Relaxed structures from a DFT study of the step O-H* + O-SiMe2(NMe2)* → (O)2SiMe2* + HNMe2 (earlier: SiMe2(NMe2)2 binds at O-H and loses NMe2 as HNMe2) on amorphous SiO2 with 4.1 OH per nm²

They can include metastable forms, forms that only their symmetry keeps from distorting, and reference structures, such as a clean host or a free molecule. Many lattices were held, and may come from another functional. Learned potentials proposed many of the starting structures, and made any amorphous part.

A slab (4 C, 23 H, 1 N, 60 O and 30 Si atoms), relaxed in r2SCAN+rVV10 with the first 34 atoms held:
118
Lattice="12.0481 0 0 -0.1842 12.0409 0 0 0 23" pbc="T T F"
H 6.495 8.504 4.75
H 5.891 4.253 4.939
H 1.397 2.37 4.971
H 11.44 11.547 4.986
O 0.269 11.59 5.368
O 0.771 2.226 5.683
O 8.161 3.645 5.842
H 10.634 4.226 5.962
Si 6.606 3.958 6.186
Si 6.571 8.685 6.199
Si 0.771 0.764 6.404
O 7.192 10.182 6.494
H 2.94 4.14 6.634
Si 9.444 3.98 6.777
O 7.549 7.546 6.842
O 5.076 8.57 6.836
O 5.941 2.668 6.898
O 2.237 0.405 6.96
O 6.488 5.182 7.231
O 9.145 0.083 7.454
O 11.695 0.874 7.534
O 9.067 5.368 7.56
O 3.884 10.753 7.625
O 9.703 2.679 7.701
Si 7.654 6.183 7.718
Si 7.948 10.878 7.75
Si 3.326 0.06 8.096
Si 10.2 1.178 8.051
Si 4.285 9.267 8.062
O 8.806 9.659 8.397
O 2.968 8.441 8.585
O 6.863 11.426 8.851
O 5.329 9.28 9.312
O 2.308 11.819 9.435
Si 3.011 4.287 8.077
O 2.987 5.882 8.216
O 4.471 1.165 8.411
Si 5.366 2.518 8.421
O 4.383 3.751 8.74
O 1.803 3.556 8.88
O 7.317 6.418 9.286
Si 2.844 7.02 9.321
O 6.527 2.629 9.563
O 10.353 1.093 9.653
O 1.395 6.805 10.027
Si 9.197 9.475 9.967
O 11.73 3.278 10.304
O 4.13 7.023 10.324
O 10.684 9.991 10.263
Si 1.3 3.298 10.4
O 9.043 3.183 10.52
O 9.001 7.959 10.461
Si 7.107 11.49 10.456
Si 10.451 2.36 10.669
Si 7.654 7.086 10.712
Si 4.957 8.398 10.658
O 7.962 0.863 10.785
Si 7.611 2.437 10.761
Si 2.008 0.271 10.894
O 8.176 10.36 10.854
O 1.945 1.907 10.973
O 0.337 11.765 11.137
O 6.402 7.995 11.241
O 1.724 4.573 11.349
Si 1.186 6.113 11.484
O 5.86 11.323 11.476
O 3.96 9.251 11.595
Si 11.418 10.565 11.585
O 7.942 6.055 11.918
O 2.766 11.62 12.026
O 11.728 6.094 12.103
O 0.207 9.293 12.143
O 10.719 1.833 12.161
O 7.138 2.766 12.275
O 1.969 7.159 12.465
O 10.363 11.221 12.647
Si 3.368 10.268 12.708
Si 1.17 8.434 13.128
Si 5.951 11.283 13.129
Si 10.326 0.698 13.254
H 8.037 10.491 13.339
H 0.9 3.62 13.462
Si 8.247 6.476 13.471
O 9.737 7.144 13.502
O 8.751 0.934 13.557
Si 7.397 1.847 13.621
Si 11.224 6.545 13.601
O 2.283 9.483 13.636
O 7.137 10.276 13.616
O 6.224 0.737 13.699
O 4.574 10.67 13.688
H 7.07 8.382 13.865
H 1.691 2.123 13.966
O 7.145 7.444 14.109
O 0.173 7.704 14.192
C 1.41 3.13 14.291
O 8.312 5.13 14.391
H 2.335 3.682 14.517
O 11.245 0.829 14.556
H 9.221 4.886 14.618
O 11.201 5.238 14.56
H 7.505 3.711 14.8
H 11.556 1.727 14.869
O 7.334 2.757 14.935
N 0.505 3.039 15.441
Si 11.78 4.527 15.945
H 1.778 5.908 16.108
H 1.347 1.267 16.202
C 1.133 2.286 16.537
H 9.663 3.378 16.531
C 0.925 5.689 16.758
H 2.075 2.744 16.868
C 10.321 4.114 17.006
H 0.447 6.643 16.999
H 9.73 5.012 17.211
H 0.453 2.22 17.39
H 1.315 5.265 17.688
H 10.626 3.704 17.973

A slab (4 C, 23 H, 1 N, 60 O and 30 Si atoms), relaxed in rev-vdW-DF2 with the first 34 atoms held:
118
Lattice="12.0481 0 0 -0.1842 12.0409 0 0 0 23" pbc="T T F"
H 6.495 8.504 4.75
H 5.891 4.253 4.939
H 1.397 2.37 4.971
H 11.44 11.547 4.986
O 0.269 11.59 5.368
O 0.771 2.226 5.683
O 8.161 3.645 5.842
H 10.634 4.226 5.962
Si 6.606 3.958 6.186
Si 6.571 8.685 6.199
Si 0.771 0.764 6.404
O 7.192 10.182 6.494
H 2.94 4.14 6.634
Si 9.444 3.98 6.777
O 7.549 7.546 6.842
O 5.076 8.57 6.836
O 5.941 2.668 6.898
O 2.237 0.405 6.96
O 6.488 5.182 7.231
O 9.145 0.083 7.454
O 11.695 0.874 7.534
O 9.067 5.368 7.56
O 3.884 10.753 7.625
O 9.703 2.679 7.701
Si 7.654 6.183 7.718
Si 7.948 10.878 7.75
Si 3.326 0.06 8.096
Si 10.2 1.178 8.051
Si 4.285 9.267 8.062
O 8.806 9.659 8.397
O 2.968 8.441 8.585
O 6.863 11.426 8.851
O 5.329 9.28 9.312
O 2.308 11.819 9.435
Si 2.995 4.283 8.079
O 2.919 5.889 8.205
O 4.475 1.17 8.431
Si 5.367 2.534 8.437
O 4.386 3.783 8.762
O 1.791 3.519 8.878
O 7.309 6.402 9.301
Si 2.821 7.021 9.337
O 6.531 2.651 9.585
O 10.353 1.093 9.669
Si 9.212 9.464 9.974
O 1.369 6.834 10.072
O 11.73 3.3 10.329
O 4.134 6.993 10.326
O 10.708 9.99 10.272
Si 1.31 3.293 10.422
O 9.03 7.934 10.473
Si 7.107 11.486 10.471
O 9.041 3.209 10.562
Si 10.451 2.366 10.698
Si 7.663 7.068 10.736
Si 4.956 8.385 10.667
O 7.963 0.867 10.825
Si 7.601 2.451 10.805
Si 2.032 0.263 10.92
O 8.184 10.347 10.875
O 1.97 1.908 11.014
O 0.353 11.759 11.188
O 6.41 7.996 11.268
O 1.755 4.574 11.372
Si 1.186 6.111 11.533
O 5.857 11.304 11.505
O 3.935 9.225 11.612
Si 11.419 10.554 11.627
O 7.945 6.037 11.961
O 2.808 11.627 12.06
O 10.738 1.842 12.201
O 11.722 6.07 12.169
O 0.19 9.262 12.195
O 7.11 2.784 12.324
O 1.985 7.143 12.534
Si 3.383 10.252 12.75
O 10.344 11.212 12.69
Si 1.171 8.423 13.199
Si 5.978 11.261 13.17
Si 10.334 0.707 13.308
H 8.093 10.473 13.353
H 0.983 3.646 13.54
Si 8.233 6.471 13.529
O 8.754 0.962 13.625
O 9.731 7.154 13.573
Si 7.375 1.862 13.685
Si 11.22 6.528 13.679
O 2.281 9.494 13.703
O 7.189 10.261 13.657
O 4.608 10.613 13.741
O 6.21 0.725 13.751
H 7.072 8.396 13.939
H 1.801 2.145 14.034
O 7.113 7.439 14.167
O 0.181 7.688 14.285
C 1.491 3.148 14.375
O 8.314 5.115 14.458
O 11.275 0.823 14.611
H 2.409 3.717 14.63
O 11.178 5.207 14.644
H 9.244 4.884 14.672
H 11.612 1.727 14.925
H 7.491 3.728 14.882
O 7.272 2.77 15.011
N 0.565 3.018 15.512
Si 11.81 4.503 16.032
H 1.8 5.931 16.159
H 1.45 1.249 16.262
C 1.195 2.263 16.613
H 9.708 3.311 16.65
C 0.954 5.697 16.826
H 2.125 2.745 16.974
C 10.369 4.057 17.123
H 0.458 6.648 17.076
H 9.767 4.953 17.349
H 0.497 2.159 17.457
H 1.366 5.274 17.758
H 10.704 3.64 18.087

A slab (4 C, 23 H, 1 N, 60 O and 30 Si atoms), relaxed in PBEsol with the first 34 atoms held:
118
Lattice="12.0481 0 0 -0.1842 12.0409 0 0 0 23" pbc="T T F"
H 6.495 8.504 4.75
H 5.891 4.253 4.939
H 1.397 2.37 4.971
H 11.44 11.547 4.986
O 0.269 11.59 5.368
O 0.771 2.226 5.683
O 8.161 3.645 5.842
H 10.634 4.226 5.962
Si 6.606 3.958 6.186
Si 6.571 8.685 6.199
Si 0.771 0.764 6.404
O 7.192 10.182 6.494
H 2.94 4.14 6.634
Si 9.444 3.98 6.777
O 7.549 7.546 6.842
O 5.076 8.57 6.836
O 5.941 2.668 6.898
O 2.237 0.405 6.96
O 6.488 5.182 7.231
O 9.145 0.083 7.454
O 11.695 0.874 7.534
O 9.067 5.368 7.56
O 3.884 10.753 7.625
O 9.703 2.679 7.701
Si 7.654 6.183 7.718
Si 7.948 10.878 7.75
Si 3.326 0.06 8.096
Si 10.2 1.178 8.051
Si 4.285 9.267 8.062
O 8.806 9.659 8.397
O 2.968 8.441 8.585
O 6.863 11.426 8.851
O 5.329 9.28 9.312
O 2.308 11.819 9.435
Si 3.004 4.289 8.088
O 2.955 5.895 8.203
O 4.473 1.17 8.414
Si 5.366 2.529 8.43
O 4.39 3.775 8.762
O 1.798 3.556 8.904
O 7.321 6.4 9.3
Si 2.833 7.02 9.337
O 6.526 2.631 9.578
O 10.365 1.091 9.661
Si 9.203 9.471 9.975
O 1.384 6.804 10.064
O 11.729 3.3 10.329
O 4.13 7.005 10.339
O 10.695 9.991 10.285
Si 1.304 3.3 10.436
O 9.043 3.204 10.528
O 9.027 7.941 10.461
Si 7.11 11.485 10.469
Si 10.449 2.364 10.682
Si 7.666 7.08 10.73
Si 4.957 8.391 10.663
O 7.986 0.859 10.797
Si 7.614 2.436 10.778
Si 2.022 0.267 10.911
O 8.172 10.341 10.879
O 1.957 1.907 11.008
O 0.348 11.756 11.168
O 6.408 7.993 11.256
O 1.742 4.563 11.409
Si 1.2 6.11 11.536
O 5.864 11.337 11.51
O 3.965 9.242 11.62
Si 11.421 10.557 11.627
O 7.957 6.068 11.966
O 2.795 11.628 12.046
O 10.719 1.843 12.184
O 11.742 6.08 12.179
O 0.198 9.27 12.192
O 7.131 2.771 12.295
O 2.002 7.157 12.514
Si 3.387 10.269 12.739
O 10.374 11.218 12.704
Si 1.186 8.43 13.179
Si 5.968 11.299 13.172
Si 10.342 0.714 13.296
Si 8.256 6.528 13.52
H 8.074 10.575 13.455
O 8.75 0.915 13.595
O 9.762 7.184 13.56
Si 7.407 1.866 13.657
Si 11.242 6.55 13.679
O 2.295 9.497 13.686
O 7.164 10.291 13.672
O 4.592 10.665 13.737
O 6.217 0.759 13.763
H 1.206 3.745 13.761
H 7.123 8.484 13.907
O 7.163 7.525 14.147
H 1.819 2.148 14.256
O 0.211 7.7 14.28
O 8.323 5.181 14.463
O 11.264 0.876 14.599
C 1.539 3.151 14.627
H 9.26 4.977 14.689
O 11.171 5.245 14.659
H 7.584 3.777 14.783
H 11.579 1.794 14.922
O 7.376 2.814 14.953
H 2.45 3.619 15.053
N 0.459 3.028 15.61
Si 11.727 4.542 16.075
H 1.737 5.926 16.249
H 1.179 1.218 16.424
H 9.579 3.404 16.635
C 0.907 2.235 16.762
C 0.873 5.704 16.897
C 10.238 4.152 17.112
H 0.389 6.663 17.143
H 1.794 2.679 17.259
H 9.644 5.067 17.282
H 0.096 2.133 17.501
H 1.256 5.268 17.836
H 10.525 3.765 18.104

A slab (2 C, 16 H, 60 O and 30 Si atoms), relaxed in r2SCAN+rVV10 with the first 34 atoms held:
108
Lattice="12.0481 0 0 -0.1842 12.0409 0 0 0 23" pbc="T T F"
H 6.495 8.504 4.75
H 5.891 4.253 4.939
H 1.397 2.37 4.971
H 11.44 11.547 4.986
O 0.269 11.59 5.368
O 0.771 2.226 5.683
O 8.161 3.645 5.842
H 10.634 4.226 5.962
Si 6.606 3.958 6.186
Si 6.571 8.685 6.199
Si 0.771 0.764 6.404
O 7.192 10.182 6.494
H 2.94 4.14 6.634
Si 9.444 3.98 6.777
O 7.549 7.546 6.842
O 5.076 8.57 6.836
O 5.941 2.668 6.898
O 2.237 0.405 6.96
O 6.488 5.182 7.231
O 9.145 0.083 7.454
O 11.695 0.874 7.534
O 9.067 5.368 7.56
O 3.884 10.753 7.625
O 9.703 2.679 7.701
Si 7.654 6.183 7.718
Si 7.948 10.878 7.75
Si 3.326 0.06 8.096
Si 10.2 1.178 8.051
Si 4.285 9.267 8.062
O 8.806 9.659 8.397
O 2.968 8.441 8.585
O 6.863 11.426 8.851
O 5.329 9.28 9.312
O 2.308 11.819 9.435
Si 3.018 4.3 8.081
O 3.012 5.896 8.213
O 4.471 1.165 8.409
Si 5.364 2.515 8.417
O 4.389 3.752 8.74
O 1.812 3.601 8.909
O 7.323 6.406 9.292
Si 2.847 7.022 9.328
O 6.538 2.612 9.546
O 10.355 1.095 9.652
O 1.406 6.79 10.04
Si 9.198 9.466 9.964
O 10.684 9.993 10.239
O 11.735 3.288 10.296
O 4.132 7.032 10.335
Si 1.303 3.323 10.425
O 9.05 3.186 10.504
O 9.001 7.951 10.459
Si 7.114 11.491 10.453
Si 7.622 2.435 10.741
Si 10.461 2.37 10.658
Si 7.656 7.074 10.72
Si 4.962 8.403 10.663
O 7.977 0.86 10.8
Si 2.01 0.291 10.89
O 8.175 10.352 10.853
O 1.955 1.926 10.968
O 0.328 11.805 11.12
O 6.409 7.993 11.242
O 1.694 4.582 11.406
Si 1.181 6.132 11.515
Si 11.422 10.589 11.548
O 5.866 11.33 11.469
O 3.978 9.268 11.604
O 7.936 6.049 11.942
O 2.773 11.638 12.014
O 11.719 6.153 12.126
O 0.246 9.344 12.098
O 10.725 1.842 12.153
O 7.138 2.786 12.244
O 1.968 7.197 12.474
O 10.328 11.232 12.59
Si 3.383 10.296 12.706
Si 1.182 8.488 13.115
Si 5.969 11.29 13.119
Si 10.316 0.697 13.218
H 8.025 10.389 13.18
O 9.702 7.308 13.421
Si 8.264 6.522 13.475
O 8.788 1.049 13.625
Si 7.382 1.896 13.605
Si 11.185 6.677 13.589
O 2.296 9.525 13.636
O 7.158 10.281 13.595
O 6.26 0.743 13.686
O 4.589 10.698 13.688
H 7.041 8.382 13.904
O 7.13 7.442 14.135
O 0.148 7.821 14.173
O 8.485 5.222 14.446
O 11.311 0.702 14.492
O 11.094 5.452 14.641
H 7.459 3.783 14.73
O 7.208 2.854 14.876
H 11.36 1.482 15.047
H 9.777 2.664 15.451
Si 9.749 5.124 15.544
C 9.904 3.421 16.226
H 9.468 7.413 16.422
H 10.891 3.316 16.691
C 9.515 6.407 16.849
H 9.145 3.217 16.984
H 8.583 6.237 17.395
H 10.339 6.385 17.568

A slab (2 C, 16 H, 60 O and 30 Si atoms), relaxed in rev-vdW-DF2 with the first 34 atoms held:
108
Lattice="12.0481 0 0 -0.1842 12.0409 0 0 0 23" pbc="T T F"
H 6.495 8.504 4.75
H 5.891 4.253 4.939
H 1.397 2.37 4.971
H 11.44 11.547 4.986
O 0.269 11.59 5.368
O 0.771 2.226 5.683
O 8.161 3.645 5.842
H 10.634 4.226 5.962
Si 6.606 3.958 6.186
Si 6.571 8.685 6.199
Si 0.771 0.764 6.404
O 7.192 10.182 6.494
H 2.94 4.14 6.634
Si 9.444 3.98 6.777
O 7.549 7.546 6.842
O 5.076 8.57 6.836
O 5.941 2.668 6.898
O 2.237 0.405 6.96
O 6.488 5.182 7.231
O 9.145 0.083 7.454
O 11.695 0.874 7.534
O 9.067 5.368 7.56
O 3.884 10.753 7.625
O 9.703 2.679 7.701
Si 7.654 6.183 7.718
Si 7.948 10.878 7.75
Si 3.326 0.06 8.096
Si 10.2 1.178 8.051
Si 4.285 9.267 8.062
O 8.806 9.659 8.397
O 2.968 8.441 8.585
O 6.863 11.426 8.851
O 5.329 9.28 9.312
O 2.308 11.819 9.435
Si 3.002 4.296 8.083
O 2.943 5.902 8.205
O 4.475 1.169 8.429
Si 5.365 2.531 8.432
O 4.392 3.783 8.761
O 1.799 3.561 8.906
O 7.316 6.389 9.308
Si 2.824 7.024 9.347
O 6.544 2.633 9.565
O 10.357 1.096 9.668
Si 9.212 9.454 9.971
O 1.379 6.821 10.09
O 10.708 9.992 10.247
O 11.737 3.312 10.325
O 4.135 7.002 10.339
Si 1.316 3.32 10.449
O 9.05 3.213 10.541
O 9.029 7.926 10.475
Si 7.114 11.488 10.467
Si 10.463 2.377 10.686
Si 7.665 7.055 10.746
Si 4.96 8.392 10.673
O 7.981 0.863 10.837
Si 7.616 2.45 10.78
Si 2.035 0.285 10.916
O 8.183 10.34 10.874
O 1.983 1.926 11.01
O 0.345 11.798 11.171
O 6.416 7.995 11.269
O 1.733 4.584 11.43
O 5.863 11.316 11.497
Si 1.184 6.13 11.57
O 3.954 9.243 11.621
Si 11.424 10.576 11.59
O 7.933 6.031 11.99
O 2.816 11.646 12.048
O 0.23 9.309 12.149
O 10.743 1.849 12.191
O 11.716 6.121 12.2
O 7.114 2.805 12.289
O 1.986 7.182 12.549
O 10.314 11.222 12.635
Si 3.397 10.282 12.749
Si 1.183 8.478 13.191
H 8.08 10.386 13.195
Si 5.995 11.274 13.16
Si 10.324 0.703 13.269
Si 8.242 6.523 13.538
O 9.695 7.309 13.495
O 7.213 10.276 13.634
O 6.249 0.736 13.739
O 8.793 1.073 13.691
Si 7.366 1.912 13.662
Si 11.181 6.656 13.673
O 2.293 9.54 13.703
O 4.623 10.646 13.741
H 7.041 8.414 13.954
O 7.097 7.459 14.187
O 0.152 7.807 14.268
O 11.337 0.695 14.545
O 8.449 5.221 14.532
O 11.08 5.426 14.738
H 7.431 3.811 14.797
O 7.166 2.872 14.943
H 11.425 1.501 15.079
H 9.769 2.658 15.641
Si 9.715 5.141 15.656
C 9.847 3.45 16.398
H 9.45 7.477 16.467
H 10.815 3.37 16.922
C 9.487 6.477 16.927
H 9.044 3.268 17.129
H 8.546 6.327 17.481
H 10.318 6.467 17.652

A slab (2 C, 16 H, 60 O and 30 Si atoms), relaxed in PBEsol with the first 34 atoms held:
108
Lattice="12.0481 0 0 -0.1842 12.0409 0 0 0 23" pbc="T T F"
H 6.495 8.504 4.75
H 5.891 4.253 4.939
H 1.397 2.37 4.971
H 11.44 11.547 4.986
O 0.269 11.59 5.368
O 0.771 2.226 5.683
O 8.161 3.645 5.842
H 10.634 4.226 5.962
Si 6.606 3.958 6.186
Si 6.571 8.685 6.199
Si 0.771 0.764 6.404
O 7.192 10.182 6.494
H 2.94 4.14 6.634
Si 9.444 3.98 6.777
O 7.549 7.546 6.842
O 5.076 8.57 6.836
O 5.941 2.668 6.898
O 2.237 0.405 6.96
O 6.488 5.182 7.231
O 9.145 0.083 7.454
O 11.695 0.874 7.534
O 9.067 5.368 7.56
O 3.884 10.753 7.625
O 9.703 2.679 7.701
Si 7.654 6.183 7.718
Si 7.948 10.878 7.75
Si 3.326 0.06 8.096
Si 10.2 1.178 8.051
Si 4.285 9.267 8.062
O 8.806 9.659 8.397
O 2.968 8.441 8.585
O 6.863 11.426 8.851
O 5.329 9.28 9.312
O 2.308 11.819 9.435
Si 3.008 4.296 8.092
O 2.966 5.902 8.207
O 4.473 1.169 8.412
Si 5.364 2.527 8.425
O 4.395 3.775 8.763
O 1.804 3.579 8.921
O 7.328 6.389 9.306
Si 2.833 7.023 9.346
O 6.543 2.612 9.555
O 10.364 1.09 9.662
Si 9.202 9.461 9.972
O 1.389 6.804 10.08
O 11.736 3.301 10.33
O 4.132 7.011 10.345
O 10.696 9.989 10.258
O 9.053 3.197 10.53
Si 1.312 3.319 10.455
O 9.023 7.934 10.467
Si 7.112 11.485 10.464
Si 10.463 2.363 10.682
Si 7.664 7.066 10.741
Si 4.959 8.395 10.668
O 7.995 0.852 10.821
Si 7.622 2.432 10.76
Si 2.024 0.284 10.908
O 8.172 10.336 10.88
O 1.973 1.922 11.005
O 0.337 11.794 11.152
O 6.411 7.99 11.257
O 1.726 4.578 11.437
O 5.859 11.335 11.491
Si 1.196 6.129 11.564
O 3.974 9.253 11.625
Si 11.424 10.576 11.589
O 7.944 6.057 11.99
O 2.798 11.639 12.037
O 0.235 9.317 12.147
O 10.74 1.833 12.182
O 11.735 6.126 12.199
O 7.106 2.792 12.257
O 2 7.188 12.527
O 10.328 11.22 12.64
Si 3.395 10.288 12.738
H 8.041 10.391 13.149
Si 5.98 11.293 13.15
Si 1.193 8.476 13.17
Si 10.314 0.697 13.263
Si 8.264 6.557 13.528
O 9.723 7.319 13.483
Si 7.368 1.914 13.633
O 7.188 10.282 13.617
O 6.243 0.75 13.739
O 8.778 1.058 13.661
Si 11.202 6.664 13.667
O 2.303 9.532 13.689
O 4.605 10.68 13.735
H 7.086 8.471 13.936
O 7.141 7.513 14.173
O 0.177 7.808 14.258
O 8.451 5.249 14.519
O 11.291 0.712 14.561
H 7.501 3.835 14.728
O 11.09 5.441 14.732
O 7.206 2.902 14.892
H 11.241 1.476 15.159
H 9.713 2.677 15.533
Si 9.722 5.147 15.632
C 9.858 3.436 16.318
H 9.438 7.453 16.497
H 10.854 3.324 16.782
C 9.497 6.443 16.935
H 9.092 3.24 17.085
H 8.566 6.267 17.499
H 10.34 6.426 17.646
